Relaxed point defects in AlAs (P63mc)

Each is one defect in a periodic cell, named by the atoms that it adds and removes. Nearby atoms may have rearranged, and its site needn't be the most stable one. Unless it was free, the lattice is the bulk crystal's, which may come from another functional.

Ge in place of one As atom (Al24As23Ge, charge +1), loosely relaxed in HSE06:
48
Lattice="7.9952 0 -6.5711 -3.9976 6.924 -6.5711 3.9976 6.924 6.5711" pbc="T T T"
Al 4.015 4.604 -9.845
Al 5.945 7.979 -9.798
Al 1.948 8.051 -9.741
As 3.993 4.618 -7.391
As 5.992 8.059 -7.36
As 1.992 8.09 -7.331
Al 1.999 5.755 -6.557
Al 5.994 5.76 -6.551
Al 7.992 9.234 -6.562
Al 4.019 9.26 -6.55
Ge 8.092 2.378 -4.192
As 4.063 2.343 -4.127
As -1.982 5.731 -4.132
As 2 5.782 -4.109
As 5.964 5.824 -4.099
As -0.059 9.243 -4.108
As 7.989 9.238 -4.11
As 3.978 9.28 -4.101
As 6.04 12.733 -4.115
Al 0.006 4.598 -3.309
Al 3.989 4.647 -3.267
Al 1.964 8.088 -3.276
Al 5.975 8.115 -3.273
Al 9.98 8.058 -3.305
Al 3.99 11.571 -3.263
Al 7.891 4.64 -3.227
As 2.008 1.147 -0.861
As -0.017 4.637 -0.868
As 9.989 8.08 -0.858
As 3.986 4.628 -0.816
As 7.98 4.645 -0.788
As 1.986 8.079 -0.824
As 5.994 8.082 -0.819
As -0.013 11.538 -0.819
As 3.989 11.546 -0.819
Al 0.017 2.332 -0.058
Al 3.964 2.331 0.009
Al 1.976 5.766 -0.01
Al 5.979 5.781 0.014
Al 10.003 5.793 -0.003
Al 3.995 9.232 -0.008
Al 8.006 9.234 -0.018
Al 1.988 12.7 -0.011
As 1.969 5.732 2.45
As 4.026 9.207 2.446
As 5.991 5.77 2.464
Al 3.968 4.614 3.306
Al 6.02 8.064 3.275

Ge in place of one As atom (Al24As23Ge, atomic moments summing to 0.5 μB), loosely relaxed in HSE06:
48
Lattice="7.9952 0 -6.5711 -3.9976 6.924 -6.5711 3.9976 6.924 6.5711" pbc="T T T"
Al 4.019 4.612 -9.859
Al 5.967 8.025 -9.832
Al 2.003 8.08 -9.809
As 3.999 4.609 -7.4
As 1.992 8.076 -7.366
As 5.997 8.057 -7.376
Al 2.001 5.755 -6.571
Al 6 5.755 -6.561
Al 4.008 9.235 -6.564
Al 7.991 9.225 -6.571
Ge 8.049 2.339 -4.155
As 4.033 2.32 -4.128
As -1.975 5.741 -4.131
As 2.007 5.774 -4.116
As 5.984 5.803 -4.106
As -0.021 9.229 -4.109
As 8.001 9.235 -4.116
As 3.995 9.257 -4.105
As 6.024 12.714 -4.113
Al 0.012 4.601 -3.306
Al 4.003 4.627 -3.285
Al 7.944 4.615 -3.259
Al 1.992 8.082 -3.286
Al 5.992 8.098 -3.286
Al 4.003 11.558 -3.282
As 2 1.142 -0.855
As -0.012 4.613 -0.859
As 9.987 8.067 -0.858
As 3.988 4.609 -0.826
As 7.986 4.624 -0.803
As 1.991 8.067 -0.828
As 5.992 8.071 -0.827
As -0.011 11.532 -0.828
As 3.993 11.536 -0.828
Al -0.001 2.305 -0.02
Al 3.976 2.305 0.004
Al 1.98 5.753 -0.011
Al 5.984 5.763 0.002
Al 9.993 5.775 -0.002
Al 3.994 9.223 -0.012
Al 8.001 9.223 -0.018
Al 1.991 12.691 -0.014
As 1.985 5.751 2.449
As 4.021 9.215 2.443
As 5.997 5.767 2.457
Al 3.984 4.611 3.287
Al 2.001 8.064 3.264
Al 6.019 8.069 3.272

Ge in place of one As atom (Al24As23Ge, charge +3), relaxed in HSE06:
48
Lattice="7.9952 0 -6.5711 -3.9976 6.924 -6.5711 3.9976 6.924 6.5711" pbc="T T T"
Al 1.875 8.006 -9.819
As 5.978 8.09 -7.455
As 3.992 4.599 -7.397
As 2.032 8.067 -7.388
Al 2.005 5.738 -6.572
Al 5.976 5.77 -6.602
Al 4.022 9.26 -6.567
Al 6.011 12.683 -6.585
As 4.009 2.35 -4.118
Ge 8.021 2.405 -4.068
As -1.974 5.694 -4.1
As 1.987 5.781 -4.099
As 5.966 5.848 -4.144
As 7.987 9.216 -4.12
As 0.032 9.27 -4.144
As 3.992 9.266 -4.126
As 6.016 12.689 -4.133
Al -1.903 7.976 -3.366
Al 0.032 4.553 -3.278
Al 3.995 4.66 -3.291
Al 2.008 8.076 -3.278
Al 5.972 8.115 -3.275
Al 0 11.541 -3.259
Al 3.974 11.541 -3.273
Al 7.99 11.506 -3.283
Al 7.921 4.724 -3.246
As 2.081 1.103 -0.83
As 0.011 4.603 -0.757
As 4.008 4.637 -0.838
As 7.981 4.637 -0.808
As 2 8.074 -0.83
As 5.998 8.069 -0.83
As 9.977 8.069 -0.808
As 0.008 11.538 -0.807
As 4.013 11.517 -0.831
Al 0.071 2.224 -0.144
Al 4.038 2.345 -0.031
Al 2.027 5.779 0.001
Al 5.994 5.784 0.007
Al 0.019 9.234 -0.024
Al 4.016 9.218 -0.01
Al 7.983 9.229 -0.006
Al 2.035 12.647 0
As 2.013 5.756 2.462
As 6.001 5.763 2.455
As 4.027 9.197 2.453
Al 6.001 8.039 3.28
Al 2.001 8.066 3.267

Ge in place of one As atom (Al24As23Ge, charge +2, atomic moments summing to 0.5 μB), relaxed in HSE06:
48
Lattice="7.9952 0 -6.5711 -3.9976 6.924 -6.5711 3.9976 6.924 6.5711" pbc="T T T"
Al 1.894 8.031 -9.785
As 3.993 4.607 -7.39
As 2.011 8.075 -7.366
As 5.985 8.075 -7.416
Al 2.002 5.747 -6.558
Al 5.985 5.763 -6.573
Al 4.017 9.257 -6.561
Al 6.008 12.698 -6.572
As 4.019 2.346 -4.119
Ge 8.036 2.391 -4.121
As -1.984 5.713 -4.111
As 1.989 5.78 -4.1
As 5.965 5.829 -4.122
As 7.985 9.227 -4.111
As -0.001 9.26 -4.126
As 3.987 9.266 -4.116
As 6.02 12.711 -4.121
Al 0.014 4.572 -3.277
Al 3.986 4.651 -3.274
Al -1.95 7.984 -3.304
Al 1.989 8.079 -3.271
Al 5.971 8.109 -3.268
Al 9.98 8.059 -3.294
Al -0.015 11.539 -3.253
Al 3.979 11.549 -3.265
Al 7.99 11.519 -3.27
Al 7.909 4.684 -3.223
As 2.051 1.117 -0.837
As 0.002 4.608 -0.797
As 3.997 4.632 -0.824
As 7.979 4.642 -0.79
As 1.992 8.072 -0.822
As 5.994 8.076 -0.82
As 9.983 8.073 -0.826
As -0.001 11.536 -0.807
As 4.005 11.526 -0.823
Al 0.051 2.255 -0.086
Al 4.007 2.337 -0.008
Al 2.006 5.771 0.008
Al 5.985 5.783 0.018
Al 0.006 9.232 -0.002
Al 4.003 9.222 0.001
Al 7.994 9.232 -0.004
Al 2.016 12.664 0.001
As 1.993 5.743 2.464
As 5.995 5.766 2.464
As 4.019 9.201 2.459
Al 6.001 8.049 3.288
